Relaxed structures from a DFT study of an O vacancy holding one H in amorphous In-Ga-Zn oxide (In:Ga:Zn = 5:1:6)

They can include metastable forms and reference structures, such as a clean host or a free molecule. Learned potentials proposed many of the starting structures, and made any amorphous part.

A periodic cell (Ga6In30O90Zn36), relaxed in r2SCAN:
162
Lattice="12.7773 0 0 0 12.7773 0 0 0 12.7773" pbc="T T T"
O 12.464 4.082 0.092
O 1.192 6.686 0.068
Zn 5.215 8.575 0.105
In 1.824 4.553 0.169
O 7.682 0.114 0.277
In 7.507 4.521 0.319
Zn 4.311 12.001 0.341
Zn 8.878 11.31 0.491
In 0.919 8.758 0.845
O 9.017 9.415 0.785
O 4.275 4.161 0.897
Zn 5.034 2.395 1.017
O 10.49 5.868 1.319
O 2.675 12.48 1.396
O 10.268 1.708 1.487
O 6.901 2.467 1.531
In 10.898 3.711 1.538
Zn 11.705 12.754 1.469
O 12.673 10.759 1.617
In 10.894 9.603 1.743
In 1.998 1.771 1.914
Zn 6.925 0.496 2.038
O 5.647 8.652 2.02
O 10.092 11.72 2.029
O 5.51 11.946 2.017
O 1.938 4.112 2.218
O 0.036 1.384 2.281
O 7.334 5.13 2.288
Ga 3.681 4.703 2.567
O 2.011 9.079 2.555
O 3.961 1.819 2.739
In 6.18 6.778 2.677
O 12.448 7.692 2.695
O 4.181 6.427 2.848
Ga 11.283 6.301 2.95
Zn 3.761 8.438 2.925
Zn 6.07 10.307 3.018
Zn 1.14 10.864 3.077
Zn 7.355 3.265 3.195
O 11.87 4.558 3.199
Zn 9.755 1.37 3.328
In 3.795 12.278 3.317
O 8.099 0.348 3.623
O 10.282 9.512 3.744
Zn 9.111 11.277 3.718
O 9.233 3.404 3.775
Zn 0.84 4.285 3.879
O 4.287 10.271 3.929
O 1.71 12.49 4.106
Zn 0.032 1.182 4.171
Zn 8.624 5.332 4.244
O 10.024 6.652 4.242
O 7.546 10.099 4.212
O 3.946 4.16 4.314
Zn 8.805 8.353 4.275
O 7.354 6.966 4.353
In 0.983 7.93 4.408
Ga 4.528 2.384 4.527
O 1.345 2.537 4.579
O 5.067 0.485 4.734
O 6.383 2.783 4.838
O 3.127 7.787 4.81
O 0.611 10.072 4.821
O 11.008 1.208 4.89
O 1.364 5.78 5.058
In 7.126 0.782 5.433
In 11.36 9.852 5.529
In 3.465 5.813 5.659
O 9.579 11.242 5.75
In 10.079 3.151 5.803
In 3.858 9.431 5.849
O 12.177 7.965 5.906
Zn 10.854 6.572 6.059
In 1.269 11.705 6.081
Ga 2.024 2.31 6.238
O 8.446 4.703 6.221
O 3.842 2.178 6.314
O 11.374 4.704 6.269
O 5.552 5.644 6.339
O 8.672 8.413 6.345
Zn 6.655 3.944 6.389
In 6.931 7.161 6.434
In 7.645 10.322 6.371
O 3.221 11.263 6.457
Zn 4.449 12.706 6.502
O 8.663 1.592 6.558
Zn 0.41 5.207 6.677
In 10.376 0.113 6.759
O 5.661 8.824 6.83
O 6.486 12.027 6.799
O 12.091 11.374 6.925
O 1.354 0.81 7.152
O 1.194 3.521 7.332
O 2.826 8.259 7.413
O 10.897 2.121 7.615
O 3.318 5.104 7.673
Zn 8.963 5.295 8.023
O 10.329 6.708 7.982
Zn 4.493 2.288 8.267
O 6.027 3.467 8.263
Zn 5.106 5.244 8.301
O 4.422 0.323 8.44
In 12.724 2.305 8.438
O 0.839 6.126 8.434
O 8.045 10.102 8.443
O 7.582 6.729 8.507
Ga 1.497 7.882 8.626
In 9.047 8.257 8.558
Zn 12.696 10.459 8.633
In 4.506 8.267 8.697
Zn 5.817 11.729 8.665
O 9.794 12.721 8.822
O 1.732 10.963 8.932
In 2.328 0.188 9.082
Zn 11.861 6.539 9.147
In 9.397 1.948 9.166
In 2.1 4.416 9.232
O 12.621 8.513 9.2
O 8.855 3.976 9.431
O 4.774 10.192 9.401
O 3.036 2.393 9.567
O 5.115 6.552 9.679
O 0.392 0.842 9.827
Zn 6.96 3.476 9.981
O 0.283 3.66 9.997
O 11.337 10.739 9.954
In 9.057 11.076 9.964
O 2.69 8.225 10.056
O 6.881 11.842 10.388
Zn 6.836 6.792 10.489
O 9.505 8.913 10.511
In 2.915 10.337 10.645
O 7.753 1.762 10.707
In 11.549 12.603 10.711
O 11.038 6.121 10.794
O 10.761 1.865 10.885
Zn 11.497 9.042 10.899
Zn 6.049 10.168 10.928
Zn 9.581 4.935 11.047
O 2.792 5.066 11.14
O 2.779 12.477 11.171
Zn 3.333 1.612 11.364
Ga 6.654 0.499 11.533
O 6.165 4.177 11.547
Zn 2.689 7.067 11.544
O 6.725 8.517 11.526
In 0.047 2.347 11.613
O 9.708 12.145 11.691
O 8.166 6.206 11.817
Zn 4.655 5.25 11.94
O 1.474 10.066 12.119
Zn 8.595 8.176 12.158
O 4.527 10.322 12.208
O 5.035 1.041 12.283
In 9.267 1.522 12.41
O 12.59 0.315 12.484
O 2.016 2.405 12.607
O 9.341 3.676 12.61
In 11.892 6.298 12.621
O 4.252 6.979 12.642
O 11.737 8.475 12.745
Zn 1.38 11.914 12.719

A periodic cell (Ga6HIn30O89Zn36, charge +1), relaxed in r2SCAN:
162
Lattice="12.7773 0 0 0 12.7773 0 0 0 12.7773" pbc="T T T"
Zn 5.071 8.678 0.043
In 2.008 4.646 0.093
O 12.598 4.012 0.171
O 7.66 0.337 0.327
Zn 4.227 12.03 0.304
In 1.165 8.564 0.488
Zn 9.067 11.616 0.598
O 8.023 7.051 0.843
O 9.248 9.762 0.829
O 4.255 4.125 0.864
Zn 4.84 2.296 1.07
In 8.482 5.027 1.107
H 7.223 2.795 1.209
O 2.579 12.581 1.333
Zn 11.814 12.609 1.447
O 9.934 2.103 1.523
O 10.619 5.45 1.5
O 12.528 10.794 1.664
In 11.513 3.358 1.832
In 11.062 9.287 1.779
In 1.954 1.865 1.856
O 6.62 2.471 1.893
O 5.542 8.789 1.918
O 5.379 12.002 1.972
Zn 6.865 0.38 2.097
O 12.703 1.543 2.217
O 1.973 4.196 2.203
In 6.484 6.958 2.259
O 1.947 8.947 2.344
O 10.035 12.149 2.268
Ga 3.771 4.757 2.574
O 4.515 6.394 2.604
Zn 3.73 8.271 2.718
O 3.851 1.859 2.781
O 12.323 7.5 2.775
Zn 5.945 10.344 2.993
Zn 1.134 10.676 2.997
Zn 9.8 1.093 3.213
Ga 11.25 6.075 3.174
In 3.661 12.338 3.283
Zn 7.554 2.84 3.583
O 11.912 4.35 3.649
O 7.9 0.715 3.696
O 10.248 9.442 3.708
Zn 9.128 11.145 3.683
O 4.105 10.316 3.755
Zn 1.097 4.28 3.972
O 1.567 12.379 4.041
Zn 0.132 0.986 4.13
O 9.222 3.554 4.069
O 7.467 10.221 4.147
O 7.321 6.967 4.173
O 3.819 4.223 4.333
Zn 8.789 8.276 4.258
Zn 8.486 5.33 4.429
O 10.009 6.56 4.402
In 0.91 7.854 4.43
Ga 4.394 2.442 4.625
O 1.297 2.469 4.612
O 3.086 7.691 4.583
O 4.848 0.503 4.779
O 11.061 1.175 4.77
O 0.564 9.971 4.763
O 6.243 2.765 5.037
O 1.312 5.79 5.164
In 6.884 0.7 5.532
In 10.744 3.228 5.454
In 11.298 9.798 5.539
In 3.809 9.372 5.584
O 9.552 11.224 5.687
In 3.392 5.867 5.768
O 12.143 7.949 5.987
In 1.219 11.559 6.101
Zn 10.746 6.646 6.25
Ga 1.889 2.273 6.328
O 8.607 8.417 6.309
In 7.574 10.291 6.331
O 3.711 2.273 6.379
O 8.073 5.164 6.352
O 5.371 5.757 6.427
In 6.92 7.09 6.38
O 3.17 11.103 6.42
Zn 6.483 4.029 6.507
Zn 4.244 12.652 6.534
O 11.324 4.797 6.605
O 5.609 8.835 6.634
In 10.348 0.076 6.731
O 8.41 1.239 6.771
Zn 0.401 5.295 6.802
O 6.284 11.883 6.769
O 12.012 11.31 6.918
O 1.348 0.669 7.044
O 2.625 8.191 7.186
O 10.75 2.118 7.365
O 0.994 3.464 7.395
O 3.211 5.04 7.712
Zn 8.852 5.369 8.121
O 10.23 6.8 8.144
Zn 4.497 2.35 8.29
O 4.336 0.375 8.418
O 5.992 3.541 8.356
Zn 5.003 5.241 8.428
In 4.355 8.47 8.388
O 8.121 10.219 8.405
O 0.743 6.168 8.537
Ga 1.356 7.937 8.542
In 12.276 2.627 8.559
O 7.471 6.857 8.606
In 8.802 1.883 8.696
In 8.944 8.334 8.663
Zn 12.565 10.493 8.696
Zn 5.75 11.823 8.661
O 1.608 11.061 8.848
O 9.866 0.066 8.911
In 2.17 0.314 9.011
In 2.025 4.376 9.248
O 12.498 8.559 9.236
O 8.961 3.872 9.295
Zn 11.769 6.599 9.315
O 4.716 10.272 9.317
O 2.935 2.382 9.534
O 4.821 6.823 9.504
O 0.255 1.055 9.733
O 2.584 8.376 9.89
In 9.034 11.16 10.02
O 0.156 3.844 10.097
O 11.284 10.83 10.092
Zn 6.582 6.931 10.386
O 6.861 11.873 10.399
In 2.834 10.427 10.519
In 11.426 0.036 10.597
O 7.63 1.822 10.612
Zn 7.391 3.799 10.61
O 9.398 9.012 10.653
Zn 10.281 4.163 10.798
Zn 5.967 10.181 10.836
O 10.903 5.95 10.901
Zn 3.269 6.904 10.874
O 10.819 2.214 10.963
O 2.975 4.983 11.044
Zn 11.408 9.122 11.005
O 2.666 12.551 11.092
Zn 3.361 1.633 11.283
O 6.458 5.234 11.294
Ga 6.644 0.541 11.534
O 6.648 8.547 11.498
In 0.162 2.354 11.614
O 9.66 12.412 11.694
O 1.386 10.146 12.011
O 4.431 10.407 12.097
O 8.848 3.817 12.204
O 5.009 1.09 12.271
In 9.247 1.722 12.341
Zn 4.921 5.38 12.324
O 12.533 0.356 12.443
Zn 8.43 8.5 12.377
O 2.092 2.453 12.579
O 4.061 7.094 12.602
Zn 1.35 11.98 12.607
In 11.872 6.142 12.683
O 1.131 6.548 12.76
O 11.802 8.335 12.753

A periodic cell (Ga6HIn30O89Zn36, charge +1), relaxed in HSE06:
162
Lattice="12.7773 0 0 0 12.7773 0 0 0 12.7773" pbc="T T T"
O 1.126 6.542 0.029
Zn 5.089 8.677 0.049
In 1.999 4.643 0.085
O 12.605 4.007 0.154
O 7.674 0.34 0.326
Zn 4.246 12.024 0.316
In 1.171 8.559 0.479
Zn 9.093 11.609 0.596
O 7.975 7.021 0.83
O 9.274 9.752 0.831
O 4.255 4.116 0.86
Zn 4.843 2.29 1.067
In 8.495 5.02 1.149
H 7.204 2.826 1.22
O 2.593 12.585 1.336
O 9.976 2.101 1.519
O 10.639 5.469 1.484
Zn 11.82 12.618 1.452
O 12.514 10.802 1.69
In 1.965 1.858 1.83
In 11.536 3.365 1.813
In 11.078 9.289 1.788
O 6.615 2.462 1.89
O 5.534 8.78 1.935
O 5.387 12.009 1.988
Zn 6.878 0.386 2.098
O 12.728 1.554 2.209
O 1.98 4.19 2.187
In 6.485 6.964 2.282
O 1.963 8.954 2.31
O 10.028 12.164 2.27
Ga 3.77 4.748 2.565
O 4.523 6.379 2.594
Zn 3.719 8.245 2.719
O 3.838 1.857 2.781
O 12.328 7.508 2.804
Zn 5.931 10.338 3.011
Zn 1.148 10.658 2.993
Zn 9.796 1.11 3.22
Ga 11.255 6.077 3.165
In 3.669 12.345 3.285
Zn 7.547 2.858 3.578
O 11.915 4.354 3.615
O 7.898 0.73 3.708
O 10.258 9.447 3.711
Zn 9.14 11.143 3.687
O 4.096 10.333 3.774
Zn 1.095 4.28 3.957
O 1.573 12.377 4.04
Zn 0.142 1.002 4.118
O 9.216 3.54 4.119
O 7.316 6.982 4.179
O 7.469 10.249 4.156
O 3.818 4.222 4.321
Zn 8.798 8.278 4.277
Zn 8.496 5.338 4.449
O 10.011 6.564 4.386
In 0.893 7.845 4.462
Ga 4.391 2.441 4.622
O 1.278 2.483 4.631
O 3.059 7.691 4.591
O 4.851 0.507 4.78
O 11.07 1.182 4.772
O 0.576 9.964 4.764
O 6.236 2.766 5.035
O 1.31 5.784 5.165
In 6.889 0.72 5.537
In 10.756 3.218 5.454
In 11.318 9.818 5.526
In 3.787 9.366 5.581
O 9.576 11.229 5.692
In 3.379 5.853 5.759
O 12.12 7.968 5.982
In 1.22 11.57 6.081
Zn 10.742 6.648 6.244
Ga 1.886 2.265 6.33
O 8.566 8.428 6.312
In 7.594 10.313 6.325
O 3.699 2.277 6.362
O 8.04 5.195 6.359
O 5.343 5.78 6.415
In 6.891 7.107 6.376
O 3.15 11.089 6.417
Zn 6.456 4.049 6.494
Zn 4.254 12.617 6.52
O 11.332 4.803 6.558
O 5.569 8.832 6.634
In 10.344 0.079 6.739
O 8.403 1.216 6.803
Zn 0.407 5.275 6.811
O 6.301 11.89 6.76
O 12.027 11.315 6.905
O 1.352 0.663 7.051
O 2.602 8.209 7.202
O 10.763 2.111 7.361
O 0.986 3.444 7.399
O 3.176 5.041 7.703
Zn 8.816 5.38 8.131
O 10.206 6.808 8.137
Zn 4.479 2.341 8.269
O 5.955 3.547 8.323
O 4.33 0.366 8.399
Zn 4.972 5.244 8.415
In 4.329 8.483 8.381
O 8.165 10.235 8.387
In 12.304 2.56 8.547
O 0.731 6.165 8.541
O 7.46 6.882 8.606
Ga 1.353 7.927 8.563
In 8.815 1.884 8.706
In 8.929 8.34 8.661
Zn 12.575 10.5 8.7
Zn 5.744 11.821 8.658
O 9.882 0.078 8.915
O 1.618 11.059 8.877
In 2.179 0.297 9.011
In 2.007 4.361 9.243
O 12.498 8.561 9.24
O 8.968 3.867 9.294
Zn 11.751 6.609 9.298
O 4.713 10.266 9.319
O 2.926 2.368 9.527
O 4.809 6.839 9.475
O 0.255 1.021 9.743
O 2.578 8.373 9.903
In 9.052 11.166 10.006
O 0.146 3.796 10.071
O 11.29 10.843 10.094
Zn 6.557 6.935 10.382
O 6.87 11.873 10.395
In 2.837 10.418 10.529
In 11.424 0.034 10.621
O 7.647 1.818 10.615
Zn 7.424 3.8 10.648
O 9.394 9.021 10.639
Zn 10.288 4.153 10.806
Zn 5.962 10.189 10.836
O 10.934 5.936 10.904
Zn 3.291 6.89 10.863
O 10.824 2.199 10.996
O 2.917 4.987 11.032
Zn 11.397 9.126 11.003
O 2.679 12.544 11.085
O 6.42 5.22 11.248
Zn 3.366 1.622 11.277
Ga 6.665 0.539 11.533
O 6.653 8.556 11.493
In 0.165 2.347 11.608
O 9.654 12.407 11.687
O 1.409 10.143 12.027
O 4.437 10.405 12.1
O 8.85 3.816 12.223
O 5.025 1.085 12.263
O 12.543 0.355 12.444
In 9.252 1.726 12.357
Zn 4.948 5.385 12.358
Zn 8.421 8.498 12.393
O 2.09 2.45 12.57
O 4.083 7.092 12.586
Zn 1.367 11.985 12.597
In 11.881 6.151 12.678
O 11.815 8.341 12.76

A periodic cell (Ga6HIn30O89Zn36, charge +1), relaxed in r2SCAN:
162
Lattice="12.7773 0 0 0 12.7773 0 0 0 12.7773" pbc="T T T"
Zn 5.051 8.582 0.037
O 12.592 4.015 0.09
In 1.972 4.638 0.086
O 7.651 0.269 0.321
Zn 4.28 12.017 0.307
In 1.029 8.592 0.575
Zn 9.021 11.586 0.63
O 4.121 4.031 0.661
O 8.017 6.941 0.785
Zn 5.08 2.357 0.899
O 9.142 9.716 0.878
In 8.558 4.899 1.047
O 10.627 5.49 1.428
O 2.65 12.603 1.397
O 9.978 2.167 1.525
Zn 11.794 12.616 1.452
O 12.52 10.76 1.637
O 6.739 2.45 1.766
In 11.587 3.389 1.826
In 10.986 9.32 1.79
In 1.979 1.846 1.862
H 5.918 4.689 1.86
O 5.442 8.661 1.987
O 5.399 11.977 2.003
Zn 6.828 0.516 2.103
O 12.72 1.54 2.221
O 1.944 4.173 2.181
O 10.06 12.177 2.232
In 6.63 7.014 2.289
O 1.872 9.013 2.407
Ga 3.791 4.251 2.57
O 5.493 5.208 2.564
O 3.922 2.245 2.722
O 12.3 7.605 2.715
Zn 3.674 8.608 2.774
Zn 6.01 10.35 2.978
Ga 11.269 6.129 3.091
Zn 1.01 10.743 3.059
Zn 9.729 1.169 3.186
Zn 7.376 3.244 3.318
In 3.657 12.271 3.321
O 12.012 4.485 3.525
O 7.977 0.36 3.704
O 10.243 9.554 3.733
Zn 9.065 11.274 3.737
O 4.175 10.296 3.811
O 9.13 3.493 4.038
Zn 1.122 4.314 3.997
O 1.541 12.418 4.064
Zn 0.039 1.091 4.157
O 7.34 6.985 4.208
O 7.479 10.103 4.158
O 10.002 6.63 4.302
Zn 8.782 8.364 4.281
O 3.668 4.26 4.44
Zn 8.551 5.349 4.411
In 0.914 7.858 4.388
O 1.367 2.451 4.546
O 3.178 7.662 4.489
O 4.862 0.561 4.679
Ga 4.418 2.487 4.653
O 10.981 1.159 4.819
O 0.617 9.969 4.83
O 6.261 2.845 4.952
O 1.278 5.848 5.201
In 6.988 0.841 5.452
In 11.312 9.797 5.545
In 3.79 9.347 5.646
In 10.227 3.05 5.749
O 9.516 11.202 5.765
In 3.343 5.89 5.854
O 12.12 7.927 5.933
In 1.24 11.619 6.122
Zn 10.707 6.63 6.169
Ga 1.936 2.283 6.267
O 8.103 5.142 6.329
O 8.592 8.423 6.336
In 7.539 10.309 6.346
O 3.216 11.185 6.339
O 3.749 2.181 6.396
In 6.926 7.084 6.385
Zn 6.489 4.041 6.499
O 11.142 4.732 6.504
O 5.363 5.783 6.459
Zn 4.349 12.713 6.495
O 8.524 1.611 6.634
Zn 0.214 5.217 6.719
O 5.613 8.862 6.666
In 10.393 0.014 6.752
O 6.396 12.048 6.756
O 12.044 11.309 6.92
O 1.269 0.758 7.118
O 2.701 8.105 7.163
O 1.022 3.496 7.291
O 10.832 1.979 7.519
O 3.253 4.991 7.763
Zn 8.901 5.351 8.103
O 10.23 6.823 8.08
Zn 4.494 2.349 8.333
O 5.996 3.518 8.323
O 4.369 0.35 8.421
In 12.567 2.303 8.44
O 0.717 6.13 8.444
In 4.414 8.415 8.437
O 7.973 10.167 8.446
Zn 5.036 5.223 8.477
Ga 1.379 7.878 8.504
O 7.47 6.81 8.611
In 8.913 8.319 8.633
Zn 5.78 11.791 8.649
In 8.851 1.849 8.734
Zn 12.615 10.482 8.703
O 1.676 11.005 8.805
O 9.739 12.741 8.853
In 2.264 0.236 9.039
In 1.961 4.38 9.219
Zn 11.763 6.615 9.241
O 12.542 8.543 9.195
O 9.021 3.849 9.265
O 4.72 10.248 9.332
O 2.904 2.345 9.534
O 4.824 6.787 9.588
O 0.315 0.854 9.816
O 2.594 8.335 9.864
O 0.107 3.679 9.989
O 11.265 10.789 10.031
In 8.98 11.11 10.022
Zn 6.618 6.89 10.41
O 6.844 11.839 10.398
O 7.659 1.803 10.618
Zn 7.516 3.801 10.633
O 9.376 8.969 10.635
In 2.846 10.368 10.551
Zn 10.459 4.058 10.688
In 11.396 12.737 10.665
O 10.954 5.902 10.81
Zn 5.968 10.155 10.864
O 10.806 2.078 10.999
O 2.883 5.002 11.009
Zn 3.204 6.923 10.969
Zn 11.384 9.099 10.966
O 2.723 12.482 11.134
Zn 3.334 1.617 11.309
O 6.479 5.178 11.284
Ga 6.67 0.513 11.522
O 6.634 8.508 11.529
In 0.144 2.291 11.604
O 9.626 12.323 11.693
O 8.981 3.822 12.113
O 1.416 10.117 12.053
O 5.014 1.036 12.214
Zn 4.861 5.273 12.171
O 4.444 10.339 12.151
In 9.201 1.717 12.406
Zn 8.438 8.447 12.368
O 12.552 0.292 12.474
O 2.037 2.395 12.569
In 11.858 6.149 12.61
Zn 1.38 11.96 12.63
O 4.065 6.976 12.697
O 11.723 8.348 12.726
O 1.116 6.585 12.764

A periodic cell (Ga6HIn30O89Zn36, charge +1), relaxed in HSE06:
162
Lattice="12.7773 0 0 0 12.7773 0 0 0 12.7773" pbc="T T T"
Zn 5.063 8.623 0.038
O 12.603 4.007 0.091
In 1.976 4.642 0.051
O 1.104 6.566 0.073
O 7.652 0.28 0.309
Zn 4.302 12.031 0.302
In 1.075 8.579 0.532
O 4.087 4.011 0.628
Zn 9.039 11.591 0.606
O 8.05 6.956 0.793
Zn 5.101 2.373 0.876
O 9.178 9.725 0.859
In 8.546 4.903 1.15
O 2.668 12.607 1.372
Zn 11.79 12.619 1.416
O 10.019 2.118 1.532
O 10.674 5.438 1.479
O 12.494 10.772 1.636
In 2.006 1.844 1.768
O 6.704 2.445 1.824
In 11.608 3.357 1.794
In 11 9.313 1.786
O 5.438 8.651 1.992
O 5.397 11.963 2.008
Zn 6.822 0.501 2.091
O 12.771 1.538 2.175
O 1.929 4.161 2.156
H 6.05 4.672 2.23
O 10.052 12.16 2.232
In 6.672 7.042 2.292
O 1.867 9 2.372
Ga 3.78 4.236 2.532
O 5.386 5.345 2.459
O 3.895 2.239 2.702
O 12.304 7.523 2.779
Zn 3.663 8.598 2.789
Zn 5.993 10.33 2.994
Zn 1.015 10.712 3.026
Zn 9.753 1.124 3.201
Ga 11.263 6.066 3.152
In 3.654 12.255 3.295
Zn 7.491 3.029 3.401
O 11.929 4.344 3.617
O 7.954 0.422 3.715
O 10.253 9.508 3.721
Zn 9.075 11.238 3.711
O 4.16 10.289 3.817
Zn 1.128 4.294 3.968
O 1.57 12.379 4.036
Zn 0.133 1.026 4.085
O 7.488 10.116 4.148
O 9.161 3.46 4.165
O 7.336 6.993 4.215
Zn 8.806 8.325 4.304
O 3.691 4.245 4.396
O 10.004 6.573 4.354
In 0.89 7.859 4.41
Zn 8.526 5.315 4.454
O 3.146 7.676 4.509
O 1.309 2.47 4.604
Ga 4.405 2.471 4.643
O 4.808 0.545 4.673
O 11.069 1.164 4.746
O 0.584 9.97 4.795
O 6.255 2.778 4.989
O 1.293 5.838 5.152
In 10.751 3.194 5.44
In 6.917 0.751 5.472
In 11.307 9.825 5.532
In 3.787 9.339 5.655
O 9.543 11.212 5.723
In 3.358 5.868 5.788
O 12.114 7.972 5.952
In 1.207 11.595 6.099
Zn 10.722 6.668 6.218
Ga 1.905 2.265 6.303
O 8.572 8.424 6.341
In 7.572 10.309 6.325
O 3.157 11.138 6.34
O 3.718 2.194 6.374
O 8.048 5.195 6.362
O 5.34 5.784 6.429
In 6.903 7.089 6.392
Zn 6.474 4.039 6.483
O 11.284 4.812 6.515
Zn 4.268 12.674 6.479
In 10.309 0.073 6.731
O 5.584 8.827 6.672
O 6.274 11.912 6.691
O 8.378 1.214 6.814
Zn 0.348 5.285 6.766
O 12.021 11.32 6.907
O 1.296 0.7 7.078
O 2.663 8.159 7.194
O 10.765 2.085 7.334
O 0.974 3.457 7.328
O 3.175 5.008 7.701
Zn 8.855 5.364 8.125
O 10.212 6.821 8.12
Zn 4.479 2.32 8.296
O 5.952 3.52 8.296
O 4.33 0.336 8.394
In 12.389 2.395 8.449
Zn 4.963 5.205 8.42
In 4.382 8.42 8.43
O 8.104 10.226 8.395
O 0.725 6.164 8.493
O 7.465 6.86 8.619
Ga 1.382 7.908 8.56
In 8.914 8.337 8.642
Zn 5.745 11.785 8.617
In 8.812 1.879 8.715
Zn 12.587 10.5 8.698
O 1.651 11.02 8.847
O 9.872 0.068 8.908
In 2.204 0.258 9.016
In 1.934 4.352 9.198
O 12.535 8.559 9.232
O 9.005 3.858 9.293
Zn 11.757 6.619 9.273
O 4.726 10.234 9.326
O 2.895 2.346 9.506
O 4.819 6.775 9.532
O 0.262 0.932 9.751
O 2.615 8.342 9.9
O 0.053 3.716 9.976
In 9.034 11.16 9.992
O 11.281 10.82 10.07
Zn 6.588 6.89 10.398
O 6.865 11.852 10.358
In 2.856 10.387 10.536
In 11.392 0.005 10.647
O 7.667 1.819 10.625
O 9.376 9.004 10.623
Zn 7.524 3.816 10.706
Zn 10.414 4.097 10.752
Zn 5.983 10.173 10.845
O 10.964 5.927 10.871
Zn 3.285 6.861 10.919
O 10.809 2.123 11.047
O 2.769 5.016 10.964
Zn 11.377 9.112 10.981
O 2.704 12.502 11.092
Zn 3.351 1.615 11.268
O 6.466 5.201 11.307
Ga 6.69 0.513 11.5
O 6.632 8.519 11.518
In 0.143 2.317 11.568
O 9.628 12.357 11.686
O 1.464 10.122 12.065
O 4.466 10.372 12.128
O 5.033 1.04 12.193
O 8.958 3.829 12.192
O 12.561 0.308 12.439
In 9.204 1.729 12.419
Zn 5.01 5.369 12.425
Zn 8.438 8.458 12.361
O 2.034 2.4 12.511
Zn 1.387 11.976 12.587
In 11.865 6.153 12.663
O 4.067 7.018 12.681
O 11.754 8.352 12.752

A periodic cell (Ga6HIn30O89Zn36, charge +1), relaxed in r2SCAN:
162
Lattice="12.7773 0 0 0 12.7773 0 0 0 12.7773" pbc="T T T"
O 12.535 4.006 0.047
O 1.111 6.556 0.047
In 1.943 4.606 0.074
Zn 5.13 8.626 0.112
H 8.511 7.105 0.22
O 7.649 0.207 0.285
Zn 4.236 12.009 0.289
In 8.462 5.326 0.467
In 1.029 8.582 0.572
Zn 9.022 11.562 0.613
O 4.2 4.099 0.877
O 9.147 9.684 0.87
Zn 4.971 2.319 1.093
O 10.495 5.546 1.331
O 2.574 12.512 1.35
Zn 11.791 12.623 1.445
O 9.949 2.06 1.489
O 12.546 10.767 1.605
O 6.717 2.3 1.74
In 11.441 3.406 1.74
In 11.005 9.355 1.793
In 1.922 1.801 1.861
O 5.588 8.64 1.994
O 5.395 11.913 1.965
Zn 6.837 0.417 2.089
O 12.655 1.568 2.197
O 1.865 4.103 2.167
O 7.349 5.152 2.212
O 10.071 12.108 2.21
O 1.874 8.971 2.4
Ga 3.601 4.671 2.585
O 4.14 6.392 2.624
In 6.139 6.759 2.653
O 12.239 7.617 2.676
O 3.818 1.837 2.764
Zn 3.651 8.37 2.797
Ga 11.154 6.166 3.003
Zn 5.959 10.296 3
Zn 1.086 10.744 3.003
Zn 7.376 3.279 3.149
Zn 9.708 1.113 3.161
In 3.692 12.311 3.271
O 11.894 4.522 3.407
O 7.994 0.279 3.696
O 10.189 9.546 3.715
Zn 9.03 11.248 3.74
O 4.107 10.263 3.778
Zn 0.947 4.285 3.946
O 9.092 3.52 3.975
O 1.519 12.457 4.014
Zn 12.763 1.104 4.125
O 9.906 6.662 4.233
O 7.437 10.099 4.199
O 3.783 4.195 4.345
O 7.238 7.023 4.333
Zn 8.687 8.383 4.27
Zn 8.476 5.362 4.359
In 0.861 7.87 4.369
Ga 4.432 2.417 4.548
O 1.272 2.481 4.559
O 4.946 0.491 4.708
O 3.028 7.737 4.658
O 10.93 1.159 4.796
O 0.555 10.002 4.768
O 6.267 2.836 4.857
O 1.243 5.793 5.136
In 6.991 0.842 5.412
In 11.281 9.811 5.511
In 10.138 3.063 5.706
In 3.755 9.405 5.673
In 3.319 5.864 5.769
O 9.506 11.189 5.776
O 12.072 7.927 5.88
In 1.206 11.662 6.028
Zn 10.668 6.618 6.092
Ga 1.931 2.293 6.241
O 3.742 2.173 6.322
O 8.093 5.11 6.322
O 3.169 11.237 6.348
Zn 6.483 3.991 6.427
O 11.13 4.731 6.407
O 5.341 5.744 6.396
O 8.579 8.42 6.358
In 7.509 10.305 6.364
In 6.903 7.067 6.455
Zn 4.366 12.712 6.492
O 8.488 1.673 6.604
In 10.382 0.024 6.722
Zn 0.198 5.211 6.701
O 5.587 8.853 6.688
O 6.429 12.068 6.79
O 12.043 11.328 6.888
O 1.251 0.77 7.108
O 2.678 8.189 7.247
O 1.01 3.492 7.288
O 10.809 1.99 7.482
O 3.188 5.034 7.716
O 10.241 6.803 8.03
Zn 8.921 5.334 8.073
Zn 4.472 2.328 8.296
O 5.978 3.501 8.285
O 4.365 0.344 8.416
In 12.573 2.232 8.385
Zn 4.988 5.183 8.371
O 0.691 6.125 8.435
In 4.404 8.39 8.459
O 7.927 10.142 8.464
O 7.507 6.788 8.645
Ga 1.398 7.864 8.562
In 8.942 8.318 8.587
Zn 12.645 10.487 8.646
In 8.823 1.857 8.708
Zn 5.778 11.781 8.656
O 1.698 10.968 8.84
O 9.688 12.753 8.801
In 2.272 0.195 9.026
In 1.912 4.362 9.188
Zn 11.743 6.623 9.225
O 12.552 8.543 9.207
O 9.018 3.847 9.259
O 4.729 10.225 9.344
O 2.883 2.332 9.506
O 4.892 6.708 9.55
O 0.328 0.835 9.807
O 0.023 3.642 9.947
O 2.629 8.261 9.93
O 11.287 10.817 9.955
In 8.975 11.132 9.971
Zn 6.628 6.895 10.421
O 6.821 11.857 10.404
O 9.468 9.007 10.541
O 7.615 1.82 10.627
Zn 7.554 3.812 10.639
Zn 10.566 4.004 10.614
In 2.853 10.324 10.566
In 11.413 12.719 10.67
O 10.931 5.888 10.792
Zn 3.316 6.784 10.915
Zn 11.492 9.147 10.926
Zn 5.971 10.157 10.872
O 10.789 2.023 10.984
O 2.812 4.931 10.995
O 2.737 12.46 11.127
Zn 3.332 1.604 11.29
Ga 6.611 0.526 11.541
O 6.71 8.522 11.533
In 0.15 2.271 11.582
O 6.754 5.275 11.59
O 9.633 12.273 11.665
O 1.355 10.08 11.999
O 9.059 3.787 12.079
Zn 8.545 8.594 12.213
O 4.446 10.315 12.154
O 4.978 1.065 12.261
In 9.17 1.676 12.379
O 12.558 0.292 12.463
Zn 5.093 5.328 12.514
O 2.048 2.402 12.568
In 11.857 6.166 12.581
O 4.229 7.002 12.565
Zn 1.359 11.912 12.619
O 11.726 8.361 12.694
